Relaxed surfaces of CdTe2Hg (P3m1)

Miller indices refer to the conventional cell with roughly a = 4.6 Å, c = 7.6 Å. A slab's termination, or an adsorbate's site, needn't be the most stable one. Unless it was free, the lattice is the bulk crystal's, which may come from another functional.

A (11-20) slab (7 Cd, 7 Hg and 14 Te atoms), relaxed in r2SCAN:
28
Lattice="7.6027 0 0 0 8.0339 0 0 0 28.2951" pbc="T T F"
Te 6.678 2.548 7.018
Te 2.852 5.468 6.993
Hg 4.093 3.128 7.78
Cd 0.265 4.908 7.813
Cd 7.538 1.382 9.431
Hg 3.705 6.617 9.401
Te 2.803 1.323 9.519
Te 6.596 6.709 9.529
Hg 3.749 2.686 11.838
Te 6.61 2.675 11.807
Te 2.797 5.374 11.813
Cd 7.541 5.362 11.846
Te 2.789 1.349 14.148
Cd 7.54 1.361 14.148
Hg 3.755 6.701 14.148
Te 6.605 6.71 14.148
Cd 7.541 5.362 16.449
Hg 3.749 2.686 16.457
Te 6.61 2.675 16.488
Te 2.797 5.374 16.482
Te 2.803 1.323 18.776
Te 6.596 6.709 18.766
Cd 7.538 1.382 18.864
Hg 3.705 6.617 18.894
Hg 4.093 3.128 20.515
Cd 0.265 4.908 20.482
Te 6.678 2.548 21.277
Te 2.852 5.468 21.302

A (10-10) slab (4 Cd, 4 Hg and 8 Te atoms), relaxed in r2SCAN with the first 8 atoms held:
16
Lattice="4.6384 0 0 0 7.6027 0 0 0 27.7698" pbc="T T F"
Te 0 2.845 11.207
Cd 0 7.597 11.207
Hg 2.319 3.807 12.546
Te 2.319 6.659 12.546
Te 2.319 2.845 15.224
Cd 2.319 7.597 15.224
Hg 0 3.807 16.563
Te 0 6.659 16.563
Te 2.319 3.024 6.96
Cd 2.319 0.453 7.897
Hg 0 3.569 8.455
Te 0 6.624 8.532
Te 0 2.828 19.246
Cd 0 7.486 19.293
Hg 2.319 4.295 19.886
Te 2.319 6.849 20.779

A (10-12) slab (12 Cd, 12 Hg and 24 Te atoms), relaxed in r2SCAN with the first 24 atoms held:
48
Lattice="9.2767 0 0 0 11.0609 0 0 0 30.9462" pbc="T T F"
Cd 0 1.331 11.783
Cd 4.638 1.331 11.783
Te 2.319 10.775 12.023
Te 6.958 10.775 12.023
Hg 0 5.897 12.712
Hg 4.638 5.897 12.712
Te 0 3.291 13.854
Te 4.638 3.291 13.854
Cd 2.319 9.475 14.544
Cd 6.958 9.475 14.544
Te 0 7.858 14.784
Te 4.638 7.858 14.784
Hg 2.319 2.98 15.473
Hg 6.958 2.98 15.473
Te 2.319 0.373 16.615
Te 6.958 0.373 16.615
Cd 0 6.557 17.305
Cd 4.638 6.557 17.305
Te 2.319 4.94 17.545
Te 6.958 4.94 17.545
Hg 0 0.062 18.234
Hg 4.638 0.062 18.234
Te 0 8.517 19.376
Te 4.638 8.517 19.376
Te 4.638 8.817 7.974
Te 0 8.875 8.242
Hg 0 0.412 8.456
Te 4.638 2.292 9.072
Te 0 2.938 9.302
Hg 2.566 9.157 9.653
Hg 6.711 9.157 9.653
Cd 2.664 4.003 9.848
Cd 6.612 4.003 9.848
Te 2.317 6.367 11.137
Te 6.96 6.367 11.137
Cd 2.363 3.735 20.119
Cd 6.913 3.735 20.119
Te 4.638 2.034 20.275
Te 0 2.115 20.259
Hg 2.338 8.236 21.073
Hg 6.938 8.236 21.073
Cd 0 0.152 22.237
Cd 4.638 0.096 22.284
Te 2.63 5.589 22.253
Te 6.647 5.589 22.253
Hg 0 5.575 22.374
Te 2.297 10.038 23.26
Te 6.98 10.038 23.26

A (10-13) slab (14 Cd, 14 Hg and 28 Te atoms), relaxed in r2SCAN with the first 26 atoms held:
56
Lattice="9.2767 0 0 2.3192 14.2486 0 0 0 29.3833" pbc="T T F"
Hg 2.319 7.22 11.477
Hg 6.958 7.22 11.477
Te 4.638 12.139 11.745
Te 9.277 12.139 11.745
Cd 2.319 13.772 11.824
Cd 6.958 13.772 11.824
Te 2.319 4.442 12.092
Te 6.958 4.442 12.092
Hg 4.638 3.823 13.62
Hg 9.277 3.823 13.62
Te 2.319 8.742 13.889
Te 6.958 8.742 13.889
Cd 4.638 10.375 13.968
Cd 9.277 10.375 13.968
Te 4.638 1.045 14.235
Te 9.277 1.045 14.235
Hg 2.319 0.426 15.763
Hg 6.958 0.426 15.763
Te 4.638 5.345 16.032
Te 9.277 5.345 16.032
Cd 2.319 6.978 16.111
Cd 6.958 6.978 16.111
Te 4.638 11.896 16.379
Te 9.277 11.896 16.379
Hg 2.319 11.277 17.907
Hg 6.958 11.277 17.907
Te 2.335 4.603 7.366
Te 6.948 4.585 7.361
Te 6.959 10.98 7.46
Te 2.318 11.021 7.66
Cd 4.651 5.869 8.243
Cd 9.271 5.784 8.299
Hg 2.318 13.54 8.374
Hg 4.833 10.888 9.107
Hg 9.082 10.878 9.109
Te 4.638 1.024 9.452
Cd 2.609 2.909 9.588
Cd 6.673 2.902 9.59
Te 9.279 1.534 9.799
Te 9.28 7.941 10.061
Te 4.635 7.963 10.069
Te 6.959 1.88 18.213
Te 2.32 1.969 18.232
Cd 4.686 3.553 18.209
Cd 9.231 3.551 18.21
Te 2.319 8.41 18.621
Te 6.957 8.448 18.579
Hg 4.65 7.192 19.497
Hg 9.264 7.197 19.5
Cd 4.639 13.857 19.727
Cd 9.277 13.805 19.762
Te 2.336 12.508 20.487
Te 6.941 12.514 20.489
Te 4.954 4.803 20.873
Te 8.965 4.805 20.872
Hg 2.321 4.687 20.978
